Relaxed point defects in BiSb3Al4 (I-42m)

Each is one defect in a periodic cell, named by the atoms that it adds and removes. Nearby atoms may have rearranged, and its site needn't be the most stable one. Unless it was free, the lattice is the bulk crystal's, which may come from another functional.

One interstitial H atom (Al24Bi6HSb18, charge +1), loosely relaxed in r2SCAN+rVV10:
49
Lattice="3.1048 -9.3145 -6.1838 3.1048 9.3145 -6.1838 9.3145 -3.1048 6.1838" pbc="T T T"
Sb 6.228 -3.131 -9.273
Sb 6.186 3.116 -9.272
Al 4.661 -4.688 -7.762
Al 7.73 -1.515 -7.76
Al 4.688 1.512 -7.757
Sb 6.211 -6.211 -6.226
Bi 9.292 -3.114 -6.205
Sb 6.219 0.003 -6.208
Sb 12.413 -0.006 -6.193
Sb 6.201 6.192 -6.194
H 14.617 -4.002 -5.654
Al 4.705 -1.539 -4.669
Al 10.871 -1.53 -4.652
Al 7.718 -4.688 -4.626
Al 7.73 1.526 -4.63
Al 4.667 4.663 -4.649
Al 4.76 -7.663 -4.524
Al 13.738 -4.884 -4.467
Sb 3.136 0.014 -3.176
Sb 6.233 -9.339 -3.094
Sb 9.298 -6.219 -3.12
Sb 6.192 -3.113 -3.116
Sb 12.384 -3.084 -3.091
Sb 9.309 -0.007 -3.125
Sb 6.202 3.108 -3.121
Al 10.771 -10.749 -1.695
Al 1.679 -1.653 -1.699
Al 7.794 -7.793 -1.574
Al 4.629 -4.633 -1.572
Al 10.81 -4.64 -1.586
Al 7.784 -1.589 -1.609
Al 4.63 1.575 -1.603
Al 10.836 1.559 -1.599
Al 7.763 4.646 -1.597
Bi 0.312 0.302 -0.33
Sb 9.257 3.061 -0.074
Bi 6.205 -6.222 -0.021
Bi 12.403 -6.208 -0.027
Sb 9.295 -3.109 -0.038
Bi 6.191 -0.025 -0.048
Bi 12.408 -0.013 -0.034
Al 10.837 -7.791 1.545
Al 7.787 -4.634 1.527
Al 4.624 -1.589 1.536
Al 10.819 -1.59 1.518
Al 7.736 1.574 1.517
Sb 6.2 -3.125 3.05
Sb 9.32 0.039 3.011
Sb 9.293 -6.22 3.055

One interstitial H atom (Al24Bi6HSb18, charge -1), loosely relaxed in r2SCAN+rVV10:
49
Lattice="3.1048 -9.3145 -6.1838 3.1048 9.3145 -6.1838 9.3145 -3.1048 6.1838" pbc="T T T"
Sb 6.277 -3.197 -9.281
Al 7.756 -1.55 -7.786
Al 4.708 1.512 -7.789
Al 4.758 -4.755 -7.739
Sb 6.229 -6.277 -6.153
Bi 9.323 -3.161 -6.23
Bi 3.139 -3.112 -6.249
Sb 6.213 -0.033 -6.222
Bi 15.361 -3.313 -6.009
Al 4.637 -7.827 -4.68
Al 10.9 -1.549 -4.688
Al 7.747 1.499 -4.661
Al 4.735 4.677 -4.696
Al 7.72 -4.692 -4.619
Al 4.676 -1.537 -4.62
Al 11.306 -7.372 -4.343
Al 13.554 -5.123 -4.336
H 12.434 -6.248 -3.516
Sb 9.317 -0.054 -3.156
Sb 6.191 3.061 -3.162
Sb 6.222 -9.34 -3.134
Sb 3.13 -6.229 -3.137
Sb 9.296 -6.164 -3.07
Sb 6.235 -3.078 -3.092
Sb 12.376 -3.087 -3.094
Sb 3.128 -0.009 -3.063
Al 10.902 1.523 -1.708
Al 7.769 4.634 -1.699
Al 7.801 -7.818 -1.602
Al 4.644 -4.633 -1.608
Al 10.903 -10.939 -1.513
Al 10.805 -4.588 -1.541
Al 1.537 -1.536 -1.518
Al 7.758 -1.512 -1.508
Al 4.702 1.532 -1.517
Sb 9.34 3.073 -0.272
Sb 9.343 -9.335 -0.047
Bi 6.228 -6.22 -0.033
Sb 3.156 -3.076 -0.045
Sb 9.301 -3.076 0.021
Bi 12.434 -0.011 -0.048
Bi 6.407 0.192 0.155
Al 10.877 -7.797 1.515
Al 4.71 -1.507 1.475
Al 7.793 -4.632 1.564
Al 10.882 -1.593 1.573
Sb 9.377 -6.204 3.036
Sb 6.216 -3.072 3.045
Sb 9.374 -0.073 3.14

One interstitial H atom (Al24Bi6HSb18, atomic moments summing to 0.5 μB), loosely relaxed in r2SCAN+rVV10:
49
Lattice="3.1048 -9.3145 -6.1838 3.1048 9.3145 -6.1838 9.3145 -3.1048 6.1838" pbc="T T T"
Sb 6.188 -3.165 -9.27
Sb 6.178 3.077 -9.304
Al 4.664 -4.732 -7.755
Al 7.726 -1.551 -7.799
Al 4.661 1.497 -7.772
Sb 6.233 -0.008 -6.251
Sb 6.264 -6.171 -6.192
Bi 9.315 -3.093 -6.209
Sb 12.399 -0.021 -6.2
Sb 6.178 6.167 -6.206
H 14.761 -3.799 -5.291
Al 4.735 -1.538 -4.691
Al 4.754 -7.671 -4.615
Al 7.763 -4.658 -4.616
Al 10.879 -1.534 -4.625
Al 7.721 1.512 -4.645
Al 4.645 4.652 -4.637
Al 13.817 -4.783 -4.502
Sb 3.152 -0.031 -3.183
Sb 6.201 -9.346 -3.136
Sb 9.301 -6.228 -3.11
Sb 6.194 -3.12 -3.114
Sb 12.34 -3.121 -3.061
Sb 9.292 -0.014 -3.114
Sb 6.191 3.088 -3.127
Sb 12.389 3.068 -3.138
Sb 9.266 6.197 -3.144
Al 10.758 -10.773 -1.693
Al 1.651 -1.668 -1.695
Al 7.772 -7.818 -1.593
Al 4.606 -4.655 -1.594
Al 7.77 -1.596 -1.586
Al 4.606 1.567 -1.599
Al 10.823 1.555 -1.585
Al 7.756 4.631 -1.602
Al 10.789 -4.654 -1.546
Bi 0.428 0.415 -0.515
Sb 9.302 3.119 -0.069
Bi 6.197 -6.228 -0.035
Bi 12.417 -6.227 -0.024
Sb 9.273 -3.121 -0.003
Bi 6.189 -0.006 -0.042
Bi 12.392 -0.036 -0.022
Al 10.83 -7.807 1.53
Al 7.759 -4.643 1.549
Al 4.605 -1.591 1.504
Al 7.765 1.622 1.487
Al 10.808 -1.606 1.561
Sb 9.279 0.049 3.001
